Relaxed structures from a DFT study of one H2 molecule in amorphous Al3O3N

They can include metastable forms, forms that only their symmetry keeps from distorting, and reference structures, such as a clean host or a free molecule. Many lattices were held, and may come from another functional. Learned potentials proposed many of the starting structures, and made any amorphous part.

A cell of the film with one added H2 (48 Al, 2 H, 16 N and 48 O atoms), relaxed in r2SCAN+rVV10:
114
Lattice="10.7766 0.1565 -0.1228 0.1554 10.5228 -0.1041 -0.1265 -0.1055 10.3936" pbc="T T T"
O 0.729 7.307 -0.028
Al 1.232 9.19 -0.032
O 10.646 2.146 0.229
O 1.842 0.249 0.555
N 9.75 4.833 0.561
N 5.9 1.482 0.714
Al 3.394 4.584 0.674
Al 10.297 6.594 0.782
Al 7.672 0.822 0.939
N 2.146 3.199 0.946
O 8.951 7.665 1.037
Al 7.24 8.277 1.036
Al 0.388 3.571 1.084
O 4.78 9.239 1.146
O 10.399 10.079 1.098
Al 5.687 3.279 1.373
N 3.191 6.33 1.473
Al 10.368 1.226 1.758
O 8.695 1.97 1.828
Al 4.595 7.512 1.799
O 1.902 8.707 1.831
Al 5.052 0.347 1.964
O 7.07 4.094 2.002
N 7.749 9.847 1.961
Al 8.852 3.91 2.091
N 6.381 7.058 2.139
Al 9.45 9.028 2.059
Al 2.322 10.349 2.242
O 3.506 1.048 2.364
O 4.332 3.724 2.37
O 0.333 6.335 2.471
Al 2.924 2.712 2.62
Al 1.904 7.127 2.571
O 10.534 3.466 2.651
Al 6.93 5.531 3.024
O 0.842 0.833 3.077
O 8.713 5.392 3.268
O 4.459 8.134 3.501
O 5.862 0.781 3.614
O 9.732 8.246 3.626
Al 7.434 10.262 3.695
H 7.985 2.777 3.781
Al 10.016 6.46 3.84
Al 6.083 7.659 3.91
O 2.773 10.055 4.13
H 8.253 3.314 4.227
N 2.116 2.837 4.291
O 2.086 7.364 4.328
Al 0.394 3.534 4.423
O 8.805 0.103 4.64
Al 1.758 0.966 4.715
N 6.2 5.977 4.7
O 0.459 5.269 4.805
Al 3.359 8.559 4.796
N 7.069 8.85 4.838
Al 8.984 8.815 5.152
Al 5.635 1.317 5.307
O 3.398 5.169 5.515
Al 1.877 6.077 5.515
O 9.136 6.856 5.637
O 4.941 2.88 5.722
N 10.165 2.991 5.744
Al 9.05 1.414 5.812
Al 3.195 3.367 5.775
O 0.486 0.65 5.915
O 7.25 1.879 5.912
Al 7.526 6.119 5.953
Al 4.853 6.022 6.107
O 4.864 0.008 6.184
N 4.213 7.838 6.341
O 2.714 1.613 6.402
O 7.722 4.461 6.532
O 10.16 8.948 6.513
Al 5.987 8.951 6.465
Al 0.999 2.23 6.875
Al 6.333 3.244 6.896
O 1.811 3.839 7.008
Al 9.366 4.024 6.972
O 6.68 7.209 7.093
N 1.398 6.782 7.158
Al 10.238 7.143 7.23
O 2.317 9.731 7.155
Al 0.551 10.104 7.229
O 9.403 0.728 7.438
O 7.409 9.745 7.378
Al 3.551 0.403 7.504
O 5.333 4.813 7.458
Al 2.741 8.055 7.62
N 10.15 5.358 7.971
Al 1.263 5.134 8.088
Al 9.092 9.62 8.155
O 6.02 1.937 8.253
O 9.042 7.828 8.434
O 0.698 1.709 8.535
O 8.868 3.151 8.538
O 4.895 10.005 8.484
Al 7.354 7.427 8.73
Al 6.474 0.027 8.852
O 0.059 9.676 8.949
O 3.305 1.56 9.033
Al 9.681 1.622 9.02
Al 5.54 5.289 9.184
Al 8.908 4.78 9.294
O 7.349 5.675 9.281
N 2.789 8.363 9.438
Al 4.86 2.203 9.536
O 2.288 5.152 9.52
O 8.19 0.514 9.641
O 4.853 6.802 9.696
Al 4.685 8.645 9.703
N 6.662 8.764 9.768
Al 1.793 1.638 10.035
N 4.873 3.918 10.21
Al 2.38 6.787 10.198

A cell of the film with one added H2 (48 Al, 2 H, 16 N and 48 O atoms), relaxed in r2SCAN+rVV10:
114
Lattice="10.7766 0.1565 -0.1228 0.1554 10.5228 -0.1041 -0.1265 -0.1055 10.3936" pbc="T T T"
O 0.734 7.311 -0.048
Al 1.248 9.185 -0.048
O 10.63 2.154 0.241
O 1.85 0.24 0.539
N 9.779 4.846 0.539
N 5.91 1.481 0.716
Al 3.384 4.577 0.65
Al 10.305 6.609 0.773
N 2.164 3.186 0.945
Al 7.685 0.836 0.959
O 8.965 7.686 1.026
Al 7.247 8.278 1.034
Al 0.41 3.576 1.068
O 4.789 9.23 1.147
O 10.372 10.13 1.124
Al 5.711 3.286 1.359
N 3.166 6.3 1.476
Al 4.631 7.444 1.72
Al 10.36 1.27 1.801
O 1.879 8.704 1.815
O 8.672 1.998 1.891
O 7.108 4.167 1.859
Al 5.062 0.337 1.97
Al 8.868 3.926 2.037
N 7.735 9.852 1.964
N 6.417 7.05 2.144
Al 9.447 9.045 2.065
Al 2.322 10.343 2.232
O 3.508 1.037 2.352
O 4.38 3.696 2.402
O 0.326 6.336 2.468
Al 2.95 2.705 2.623
O 10.547 3.447 2.625
Al 1.905 7.125 2.567
Al 6.944 5.51 3.023
O 0.857 0.831 3.085
O 8.721 5.316 3.301
O 4.443 8.083 3.454
O 5.842 0.768 3.634
O 9.712 8.229 3.62
Al 7.423 10.263 3.7
Al 10.008 6.442 3.835
Al 6.073 7.654 3.891
H 7.046 3.256 4.141
H 6.347 3.515 4.093
O 2.789 10.045 4.125
N 2.124 2.835 4.288
O 2.075 7.36 4.324
Al 0.392 3.525 4.408
O 8.801 0.092 4.64
Al 1.773 0.958 4.717
N 6.194 5.985 4.7
O 0.459 5.259 4.795
Al 3.371 8.536 4.762
N 7.057 8.845 4.834
Al 8.975 8.806 5.146
Al 5.641 1.32 5.326
O 3.397 5.165 5.517
Al 1.874 6.07 5.505
O 9.129 6.85 5.633
N 10.149 2.987 5.721
Al 9.051 1.409 5.805
O 4.931 2.875 5.779
Al 3.186 3.363 5.783
O 0.485 0.648 5.91
O 7.265 1.889 5.91
Al 7.515 6.123 5.955
Al 4.848 6.024 6.105
O 4.873 0.013 6.205
N 4.214 7.841 6.329
O 2.706 1.605 6.399
O 10.158 8.946 6.504
Al 5.994 8.952 6.46
O 7.703 4.473 6.557
Al 0.987 2.224 6.869
Al 6.333 3.254 6.931
O 1.799 3.833 7
Al 9.354 4.023 6.954
N 1.397 6.78 7.147
O 6.683 7.222 7.1
Al 10.241 7.142 7.216
O 2.316 9.736 7.167
Al 0.551 10.098 7.222
O 9.411 0.73 7.44
O 7.415 9.75 7.383
Al 3.553 0.403 7.508
O 5.319 4.853 7.493
Al 2.74 8.056 7.602
N 10.146 5.357 7.951
Al 1.256 5.133 8.075
Al 9.1 9.624 8.152
O 6.036 1.945 8.266
O 9.061 7.831 8.431
O 0.695 1.723 8.54
O 8.868 3.155 8.533
O 4.896 10.02 8.506
Al 7.38 7.437 8.725
Al 6.483 0.027 8.865
O 0.066 9.672 8.946
O 3.307 1.567 9.023
Al 9.68 1.629 9.026
Al 5.541 5.311 9.231
Al 8.912 4.788 9.281
O 7.352 5.692 9.29
N 2.81 8.339 9.422
Al 4.863 2.196 9.54
O 2.287 5.147 9.503
O 8.194 0.525 9.653
Al 4.69 8.659 9.721
N 6.667 8.758 9.76
O 4.862 6.795 9.896
Al 1.802 1.633 10.029
N 4.86 3.911 10.207
Al 2.377 6.777 10.198

A cell of the film with one added H2 (48 Al, 2 H, 16 N and 48 O atoms), relaxed in r2SCAN+rVV10:
114
Lattice="10.7766 0.1565 -0.1228 0.1554 10.5228 -0.1041 -0.1265 -0.1055 10.3936" pbc="T T T"
O 0.717 7.302 -0.05
H 7.53 3.535 0.047
Al 1.215 9.184 -0.038
O 10.616 2.134 0.224
O 1.85 0.234 0.528
N 9.732 4.826 0.555
N 5.894 1.466 0.723
Al 3.377 4.566 0.682
Al 10.291 6.586 0.773
N 2.131 3.178 0.923
Al 7.676 0.829 0.964
O 8.955 7.667 1.021
Al 7.24 8.258 1.041
Al 0.374 3.557 1.056
O 10.393 10.084 1.096
O 4.792 9.215 1.155
Al 5.667 3.252 1.429
N 3.148 6.29 1.479
Al 4.639 7.402 1.692
Al 10.371 1.226 1.769
O 1.879 8.697 1.809
O 8.697 1.951 1.909
Al 5.05 0.323 1.964
N 7.742 9.836 1.962
Al 8.853 3.881 2.114
Al 9.447 9.025 2.052
O 7.049 3.989 2.175
N 6.424 7.006 2.152
Al 2.332 10.331 2.221
O 3.502 1.037 2.341
O 4.294 3.713 2.387
O 0.32 6.336 2.465
Al 2.895 2.69 2.607
O 10.549 3.45 2.631
Al 1.901 7.121 2.566
O 0.866 0.823 3.063
Al 6.941 5.492 3.094
O 8.727 5.33 3.312
O 4.44 8.057 3.438
O 5.845 0.775 3.612
O 9.719 8.237 3.618
Al 7.424 10.264 3.692
Al 10.012 6.452 3.836
Al 6.067 7.645 3.892
O 2.802 10.045 4.114
N 2.114 2.833 4.285
O 2.065 7.369 4.322
Al 0.395 3.533 4.404
O 8.793 0.097 4.646
Al 1.781 0.957 4.703
N 6.194 5.982 4.734
Al 3.374 8.53 4.745
O 0.459 5.267 4.799
N 7.055 8.844 4.826
Al 8.98 8.817 5.143
Al 5.642 1.361 5.29
O 3.392 5.181 5.518
Al 1.871 6.083 5.506
O 9.132 6.867 5.638
O 4.939 2.918 5.735
N 10.158 2.993 5.703
Al 9.035 1.439 5.785
O 7.263 1.96 5.839
Al 3.188 3.377 5.765
O 0.503 0.652 5.896
Al 7.518 6.149 5.98
Al 4.841 6.037 6.118
O 4.897 0.051 6.198
N 4.215 7.86 6.321
O 2.726 1.621 6.389
Al 5.992 8.974 6.453
O 10.167 8.959 6.502
O 7.717 4.503 6.583
Al 0.998 2.227 6.851
Al 6.329 3.292 6.896
Al 9.385 4.05 6.928
O 1.797 3.839 6.994
N 1.403 6.793 7.146
O 6.676 7.244 7.113
Al 10.25 7.155 7.219
O 2.326 9.756 7.175
Al 0.563 10.124 7.221
O 9.403 0.736 7.412
O 7.414 9.766 7.375
Al 3.569 0.422 7.5
O 5.308 4.873 7.51
Al 2.741 8.072 7.6
N 10.156 5.379 7.954
Al 1.266 5.142 8.075
Al 9.103 9.628 8.114
O 6.049 1.998 8.252
O 9.062 7.845 8.423
O 0.724 1.678 8.515
O 8.967 3.148 8.469
O 4.903 10.02 8.499
Al 7.389 7.442 8.731
Al 6.644 10.526 8.776
O 0.051 9.695 8.942
O 3.332 1.583 9.02
Al 9.71 1.604 9.001
Al 8.915 4.769 9.268
Al 5.536 5.319 9.256
O 7.354 5.697 9.286
N 2.81 8.33 9.422
Al 4.883 2.221 9.544
O 2.301 5.147 9.499
O 8.182 0.542 9.65
Al 4.683 8.663 9.728
N 6.665 8.756 9.766
H 7.443 2.971 9.854
Al 1.819 1.626 10.013
O 4.873 6.8 9.961
Al 2.361 6.772 10.204
N 4.877 3.924 10.256

A cell of the film with one added H2 (48 Al, 2 H, 16 N and 48 O atoms), relaxed in r2SCAN+rVV10:
114
Lattice="10.7766 0.1565 -0.1228 0.1554 10.5228 -0.1041 -0.1265 -0.1055 10.3936" pbc="T T T"
Al 1.251 9.177 -0.054
O 0.735 7.297 -0.043
O 10.618 2.131 0.24
O 1.85 0.237 0.519
N 9.735 4.829 0.574
N 5.924 1.472 0.697
Al 3.393 4.562 0.681
Al 10.291 6.598 0.773
N 2.135 3.188 0.924
Al 7.694 0.821 0.952
O 8.942 7.674 0.969
Al 7.221 8.252 1.024
Al 0.378 3.556 1.066
O 4.796 9.215 1.15
O 10.384 10.084 1.153
Al 5.684 3.25 1.401
N 3.15 6.285 1.479
Al 4.64 7.401 1.694
Al 10.386 1.23 1.791
O 1.911 8.708 1.81
O 8.699 1.949 1.904
Al 5.085 0.324 1.951
Al 9.403 9.007 2.045
N 7.706 9.834 1.952
Al 8.853 3.869 2.107
O 7.062 4.002 2.113
N 6.427 6.998 2.146
Al 2.369 10.346 2.206
O 3.536 1.054 2.301
O 4.311 3.716 2.364
O 0.301 6.381 2.478
Al 2.908 2.694 2.603
O 10.551 3.44 2.641
Al 1.906 7.127 2.559
O 0.921 0.859 3.053
Al 6.937 5.478 3.08
O 8.717 5.284 3.33
O 4.452 8.047 3.434
O 5.852 0.789 3.609
O 9.516 8.15 3.59
Al 7.417 10.261 3.693
Al 9.977 6.426 3.839
Al 6.079 7.638 3.888
O 2.886 10.086 4.109
H 0.354 9.643 4.228
N 2.131 2.85 4.287
O 2.091 7.371 4.318
H 0.729 9.022 4.346
Al 0.397 3.532 4.417
O 8.793 0.087 4.646
Al 1.826 0.976 4.717
N 6.198 5.975 4.728
Al 3.402 8.544 4.74
O 0.46 5.272 4.789
N 7.025 8.855 4.838
Al 8.936 8.794 5.157
Al 5.641 1.361 5.29
O 3.397 5.191 5.519
Al 1.87 6.085 5.503
O 4.946 2.923 5.733
N 10.148 3.002 5.726
O 9.126 6.847 5.666
Al 9.029 1.438 5.788
O 7.264 1.953 5.841
Al 3.197 3.391 5.77
O 0.526 0.684 5.908
Al 7.513 6.13 5.985
Al 4.846 6.043 6.119
O 4.893 0.058 6.202
N 4.215 7.865 6.324
O 2.735 1.636 6.4
Al 5.98 8.979 6.461
O 10.147 8.959 6.5
O 7.708 4.49 6.595
Al 0.999 2.241 6.864
Al 6.329 3.281 6.906
O 1.798 3.854 6.985
Al 9.363 4.031 6.97
N 1.393 6.795 7.144
O 6.672 7.235 7.112
Al 10.242 7.147 7.227
O 2.32 9.759 7.168
Al 0.552 10.119 7.208
O 9.413 0.747 7.419
O 7.417 9.764 7.374
Al 3.568 0.426 7.502
O 5.305 4.872 7.508
Al 2.736 8.075 7.593
N 10.154 5.363 7.978
Al 1.266 5.142 8.078
Al 9.103 9.635 8.135
O 6.043 1.967 8.239
O 9.063 7.845 8.43
O 0.705 1.734 8.535
O 8.876 3.154 8.542
O 4.897 10.019 8.493
Al 7.388 7.445 8.727
Al 6.484 0.022 8.867
O 0.066 9.687 8.938
O 3.329 1.584 9.024
Al 9.689 1.626 9.018
Al 5.539 5.321 9.25
Al 8.903 4.783 9.296
O 7.349 5.702 9.299
N 2.812 8.33 9.416
Al 4.89 2.215 9.532
O 2.32 5.144 9.489
O 8.202 0.514 9.645
Al 4.685 8.664 9.722
N 6.653 8.756 9.753
Al 1.815 1.638 10.017
O 4.86 6.795 9.96
N 4.895 3.916 10.236
Al 2.382 6.765 10.198

A cell of the film with one added H2 (48 Al, 2 H, 16 N and 48 O atoms), relaxed in r2SCAN+rVV10:
114
Lattice="10.7766 0.1565 -0.1228 0.1554 10.5228 -0.1041 -0.1265 -0.1055 10.3936" pbc="T T T"
O 0.722 7.303 -0.019
Al 1.209 9.169 0.003
O 10.624 2.158 0.254
O 1.834 0.218 0.547
N 9.753 4.857 0.571
N 5.928 1.461 0.722
Al 3.378 4.564 0.698
Al 10.287 6.629 0.823
Al 7.706 0.84 1.044
N 2.151 3.177 0.961
Al 0.402 3.593 1.075
O 9.005 7.759 1.117
Al 7.293 8.311 1.142
O 4.765 9.21 1.2
O 10.353 10.165 1.199
Al 5.703 3.264 1.396
N 3.167 6.287 1.523
Al 4.668 7.402 1.747
Al 10.382 1.305 1.846
O 7.089 4.155 1.914
O 1.843 8.691 1.853
Al 5.075 0.307 2.012
O 8.681 2.018 1.953
Al 8.858 3.914 2.071
N 7.707 9.902 2.094
N 6.464 7.046 2.193
Al 9.445 9.128 2.224
Al 2.333 10.33 2.238
O 3.5 1.027 2.311
O 4.364 3.68 2.426
O 0.367 6.239 2.478
Al 2.942 2.676 2.626
O 10.563 3.432 2.639
Al 1.905 7.104 2.599
O 0.902 0.851 3.108
Al 6.947 5.504 3.078
O 8.725 5.266 3.35
O 4.494 8.061 3.496
O 9.766 8.097 3.638
O 5.72 0.719 3.651
Al 10.041 6.356 3.838
Al 6.157 7.723 3.917
Al 7.507 10.498 3.896
O 2.822 10.041 4.139
H 7.134 3.234 4.236
H 6.475 3.586 4.224
N 2.154 2.828 4.311
Al 0.419 3.501 4.419
O 2.094 7.356 4.352
O 9.288 10.435 4.355
Al 1.817 0.952 4.738
N 6.212 6.027 4.749
O 0.492 5.225 4.83
Al 3.399 8.531 4.769
N 7.136 8.908 4.895
Al 9.047 8.736 5.123
Al 5.643 1.312 5.337
O 7.425 1.376 5.402
O 3.421 5.179 5.539
Al 1.886 6.068 5.533
Al 9.275 1.245 5.679
N 10.169 2.955 5.722
O 9.142 6.799 5.683
O 4.998 2.912 5.794
Al 3.208 3.374 5.788
O 0.506 0.63 5.932
Al 7.525 6.104 6.008
Al 4.838 6.117 6.116
O 4.908 0.041 6.301
O 2.74 1.604 6.414
N 4.215 7.893 6.366
O 10.173 8.922 6.547
Al 6.049 8.983 6.485
O 7.637 4.398 6.587
Al 1.021 2.227 6.896
O 1.832 3.825 7.03
Al 9.316 3.931 6.975
Al 6.114 3.511 7.08
O 6.696 7.216 7.145
N 1.401 6.767 7.177
Al 10.241 7.096 7.237
O 2.329 9.76 7.238
Al 0.575 10.122 7.299
O 9.406 0.699 7.425
O 7.406 9.718 7.498
Al 3.583 0.412 7.57
O 5.216 5 7.576
Al 2.733 8.062 7.635
N 10.135 5.301 7.945
Al 1.256 5.116 8.103
Al 9.123 9.573 8.114
O 6.027 2.158 8.209
O 0.707 1.646 8.539
O 9.076 7.79 8.467
O 8.887 3.115 8.569
O 4.916 10.063 8.636
Al 7.397 7.412 8.774
O 3.321 1.593 9.047
O 0.033 9.673 8.996
Al 6.678 10.366 8.962
Al 9.667 1.573 9.051
Al 8.916 4.755 9.303
Al 5.52 5.345 9.346
O 7.341 5.661 9.313
Al 4.903 2.194 9.547
O 2.277 5.141 9.54
N 2.803 8.319 9.453
O 8.177 0.515 9.717
Al 4.658 8.655 9.802
N 6.665 8.685 9.855
O 4.848 6.8 10.049
Al 1.811 1.62 10.054
Al 2.366 6.765 10.246
N 4.855 3.907 10.25

A cell of the film with one added H2 (48 Al, 2 H, 16 N and 48 O atoms), relaxed in r2SCAN+rVV10:
114
Lattice="10.7766 0.1565 -0.1228 0.1554 10.5228 -0.1041 -0.1265 -0.1055 10.3936" pbc="T T T"
O 0.688 7.32 -0.062
Al 1.126 9.194 -0.013
O 10.641 2.154 0.189
O 1.802 0.223 0.509
N 9.693 4.856 0.556
N 5.877 1.491 0.706
Al 3.349 4.594 0.691
Al 10.27 6.619 0.787
N 2.106 3.208 0.913
Al 7.657 0.875 0.987
Al 0.356 3.605 1.044
O 8.99 7.751 1.057
Al 7.285 8.314 1.085
O 4.74 9.221 1.139
O 10.38 10.125 1.106
Al 5.647 3.274 1.429
N 3.147 6.316 1.48
Al 4.659 7.41 1.686
Al 10.378 1.272 1.759
O 1.819 8.698 1.82
Al 5.005 0.317 1.936
O 8.698 2.006 1.873
N 7.733 9.908 2.007
Al 8.826 3.894 2.091
O 7.031 4.035 2.126
N 6.455 7.042 2.143
Al 9.449 9.121 2.152
Al 2.306 10.335 2.193
O 3.448 1.054 2.252
O 4.28 3.713 2.405
O 0.368 6.225 2.428
Al 2.875 2.694 2.575
O 10.54 3.455 2.614
Al 1.892 7.115 2.561
O 0.875 0.863 3.055
Al 6.931 5.522 3.085
O 8.714 5.293 3.323
O 4.484 8.076 3.437
O 5.66 0.636 3.556
O 9.776 8.095 3.565
Al 10.044 6.365 3.791
Al 7.512 10.493 3.784
Al 6.145 7.747 3.863
O 2.812 10.061 4.084
N 2.134 2.845 4.273
O 2.082 7.376 4.31
O 9.325 10.414 4.267
Al 0.408 3.529 4.382
Al 1.817 0.976 4.681
N 6.201 6.059 4.721
Al 3.39 8.55 4.71
O 0.491 5.249 4.794
N 7.15 8.923 4.83
O 7.444 1.411 5.067
Al 9.07 8.749 5.051
Al 5.64 1.344 5.183
Al 9.324 1.256 5.548
O 3.424 5.209 5.49
Al 1.886 6.09 5.495
O 9.151 6.839 5.633
O 5.05 2.959 5.667
N 10.16 2.987 5.678
Al 3.231 3.403 5.722
O 0.512 0.667 5.867
Al 7.523 6.176 5.966
Al 4.833 6.157 6.083
O 4.939 0.11 6.238
N 4.204 7.936 6.309
O 2.762 1.65 6.369
Al 6.042 9.033 6.416
O 10.187 8.954 6.492
H 7.568 2.168 6.645
O 7.637 4.505 6.578
Al 1.029 2.269 6.836
Al 9.308 3.971 6.933
Al 6.102 3.549 7.025
O 1.836 3.861 6.983
N 1.4 6.795 7.133
O 6.672 7.271 7.099
Al 10.246 7.12 7.188
O 2.331 9.813 7.195
O 9.393 0.723 7.328
Al 0.584 10.197 7.27
H 7.675 2.279 7.377
O 7.392 9.778 7.429
Al 3.602 0.468 7.527
O 5.191 5.035 7.54
Al 2.719 8.108 7.585
N 10.136 5.333 7.914
Al 9.115 9.584 7.989
Al 1.258 5.145 8.064
O 5.839 2.244 8.192
O 9.054 7.818 8.388
O 0.697 1.621 8.455
O 8.937 3.145 8.559
O 4.906 10.079 8.577
Al 7.383 7.427 8.727
O 10.755 9.89 8.83
Al 6.661 10.367 8.914
O 3.27 1.601 9.043
Al 9.664 1.559 8.992
Al 8.908 4.784 9.268
Al 5.495 5.364 9.314
O 7.323 5.683 9.274
N 2.778 8.342 9.402
O 2.269 5.168 9.504
Al 4.82 2.244 9.57
O 8.122 0.585 9.66
Al 4.63 8.671 9.743
N 6.65 8.7 9.802
Al 1.754 1.63 10.021
O 4.835 6.827 10.014
Al 2.34 6.797 10.203
N 4.847 3.957 10.279

A cell of the film (48 Al, 16 N and 48 O atoms), relaxed in r2SCAN+rVV10:
112
Lattice="10.7766 0.1565 -0.1228 0.1554 10.5228 -0.1041 -0.1265 -0.1055 10.3936" pbc="T T T"
O 0.705 7.299 -0.045
Al 1.176 9.177 -0.019
O 10.597 2.15 0.214
O 1.819 0.227 0.51
N 9.696 4.844 0.562
N 5.911 1.467 0.691
Al 3.372 4.564 0.697
Al 10.269 6.612 0.793
N 2.11 3.187 0.912
Al 7.684 0.844 1.01
Al 0.357 3.583 1.047
O 8.984 7.741 1.077
Al 7.276 8.302 1.111
O 10.371 10.123 1.142
O 4.757 9.213 1.166
Al 5.663 3.249 1.41
N 3.152 6.295 1.495
Al 4.654 7.402 1.714
Al 10.378 1.267 1.785
O 1.843 8.695 1.82
O 8.689 1.988 1.923
Al 5.052 0.312 1.969
Al 8.83 3.885 2.106
O 7.031 4.024 2.129
N 7.713 9.896 2.054
N 6.45 7.029 2.163
Al 9.436 9.108 2.169
Al 2.327 10.333 2.201
O 3.484 1.04 2.27
O 4.282 3.704 2.367
O 0.352 6.244 2.447
Al 2.883 2.676 2.581
O 10.544 3.448 2.625
Al 1.891 7.11 2.567
O 0.893 0.857 3.061
Al 6.926 5.507 3.094
O 8.71 5.288 3.334
O 4.486 8.072 3.461
O 5.714 0.726 3.595
O 9.761 8.113 3.603
Al 10.032 6.372 3.811
Al 7.509 10.521 3.848
Al 6.148 7.736 3.885
O 2.815 10.056 4.101
N 2.134 2.838 4.277
O 2.079 7.373 4.32
O 9.279 10.455 4.338
Al 0.407 3.52 4.396
Al 1.807 0.965 4.7
N 6.199 6.041 4.734
Al 3.388 8.544 4.731
O 0.482 5.244 4.803
N 7.13 8.928 4.855
Al 9.044 8.758 5.088
Al 5.643 1.351 5.27
O 7.421 1.452 5.313
O 3.411 5.203 5.5
Al 1.875 6.086 5.504
Al 9.258 1.28 5.639
O 5.011 2.96 5.697
N 10.167 2.976 5.698
Al 3.209 3.396 5.736
O 9.137 6.821 5.654
O 0.507 0.652 5.897
Al 7.52 6.13 5.982
Al 4.824 6.14 6.09
O 4.918 0.082 6.256
N 4.204 7.918 6.33
O 2.749 1.63 6.377
Al 6.039 9.012 6.445
O 7.637 4.424 6.544
O 10.171 8.94 6.514
Al 1.023 2.247 6.859
Al 9.311 3.952 6.946
Al 6.106 3.541 7.009
O 1.83 3.846 6.992
N 1.394 6.782 7.149
O 6.683 7.237 7.115
Al 10.238 7.109 7.209
O 2.328 9.787 7.209
Al 0.573 10.152 7.268
O 9.392 0.717 7.383
Al 3.591 0.437 7.53
O 5.201 5.018 7.541
O 7.401 9.735 7.459
Al 2.721 8.085 7.604
N 10.13 5.314 7.929
Al 1.256 5.129 8.076
Al 9.121 9.581 8.059
O 6.004 2.206 8.151
O 9.066 7.804 8.429
O 0.703 1.651 8.499
O 8.876 3.124 8.531
O 4.915 10.062 8.589
Al 7.39 7.419 8.741
O 10.794 9.847 8.836
Al 6.674 10.351 8.934
O 3.328 1.608 9.02
Al 9.649 1.58 9.01
Al 8.898 4.756 9.277
Al 5.505 5.355 9.312
O 7.327 5.67 9.277
N 2.788 8.328 9.422
Al 4.912 2.226 9.511
O 2.285 5.148 9.506
O 8.155 0.526 9.685
Al 4.642 8.658 9.765
N 6.653 8.683 9.825
Al 1.808 1.628 10.012
O 4.834 6.809 10.019
Al 2.356 6.77 10.215
N 4.873 3.925 10.25

A cell of the film with one added H2 (48 Al, 2 H, 16 N and 48 O atoms), relaxed in r2SCAN+rVV10:
114
Lattice="10.8304 -0.0225 -0.1457 -0.0193 10.6242 0.0151 -0.1452 0.0149 10.4436" pbc="T T T"
Al 6.608 0.955 -0.033
O 9.409 3.271 0.078
Al 8.264 7.062 0.078
Al 2.164 9.002 0.096
Al 9.069 10.258 0.115
Al 1.4 1.148 0.45
Al 0.523 5.835 0.44
O 3.709 8.098 0.356
O 9.308 8.514 0.485
O 6.776 2.62 0.639
O 7.476 5.339 0.568
O 1.052 7.476 0.594
O 5.39 10.501 0.668
Al 5.89 6.077 0.796
N 6.598 7.804 0.833
O 8.124 0.562 1.29
Al 3.829 0.721 1.374
N 4.298 5.557 1.535
Al 10.787 8.475 1.585
O 1.443 9.538 1.661
O 4.585 2.284 1.751
Al 9.785 3.615 1.835
O 2.134 1.504 2.045
O 0.113 5.025 1.968
Al 3.964 3.871 2.231
Al 6.453 2.717 2.474
Al 6.8 8.024 2.648
O 9.994 9.737 2.672
O 3.931 10.113 2.729
Al 8.487 0.001 2.874
O 10.695 2.56 2.944
O 10.711 7.266 2.902
N 8.25 3.54 2.987
O 2.399 4.098 3.038
Al 4.065 6.447 3.149
O 7.96 6.744 3.143
Al 2.45 9.142 3.051
Al 1.114 5.923 3.246
Al 1.609 2.547 3.376
O 5.409 3.901 3.36
N 2.489 7.312 3.386
N 7.041 9.619 3.498
O 5.443 7.442 3.582
O 6.252 1.418 3.757
Al 5.327 10.414 3.78
Al 7.914 5.088 3.979
Al 9.431 7.204 4.049
O 9.307 0.783 4.337
Al 9.338 2.594 4.324
O 1.554 9.933 4.368
Al 10.574 10.025 4.395
O 9.392 5.628 4.85
N 4.071 5.739 4.925
Al 5.125 4.279 5.072
O 1.107 5.731 5.054
N 9.316 8.709 5.078
O 2.12 2.132 5.169
O 6.649 5.296 5.202
Al 2.577 6.721 5.22
Al 7.614 9.407 5.239
O 10.513 3.321 5.438
Al 5.61 6.798 5.364
N 4.355 10.461 5.408
Al 6.547 1.731 5.507
O 7.92 2.837 5.641
Al 3.681 1.504 5.908
O 6.316 8.375 5.902
Al 2.399 9.814 6.015
Al 10.693 5.088 6.108
N 5.065 2.738 6.183
H 8.255 6.546 6.266
N 7.067 0.179 6.401
Al 0.953 2.633 6.537
N 2.717 8.043 6.502
O 0.574 9.87 6.54
H 7.911 7.079 6.661
Al 10.093 8.611 6.684
Al 5.509 9.757 6.761
O 5.27 6.522 7.145
N 10.675 6.964 7.242
O 2.9 0.618 7.286
Al 8.137 3.462 7.281
O 1.213 4.158 7.437
O 9.348 4.697 7.42
O 0.298 1.587 7.777
Al 4.046 7.614 7.803
O 9.41 9.76 7.839
Al 8.145 0.354 7.854
Al 1.48 7.627 7.896
Al 5.147 3.008 8.131
O 8.667 2.036 8.215
Al 9.346 6.227 8.27
N 6.751 4.031 8.432
Al 6.255 5.839 8.398
N 4.777 9.234 8.449
Al 0.259 10.516 8.369
O 3.646 3.561 8.728
O 2.773 6.798 8.714
O 7.703 6.851 8.742
Al 3.847 0.286 8.811
O 5.319 1.393 8.89
O 1.255 9.09 8.89
Al 2.002 3.89 9.032
Al 10.198 2.202 9.253
O 7.522 10.54 9.449
O 5.036 6.143 9.628
N 10.483 0.487 9.988
O 1.01 2.745 9.992
O 9.658 6.049 9.981
Al 7.567 3.805 10.178
N 2.741 0.235 10.27
O 1.872 5.152 10.282
Al 3.308 6.296 10.364
Al 5.164 8.877 10.374
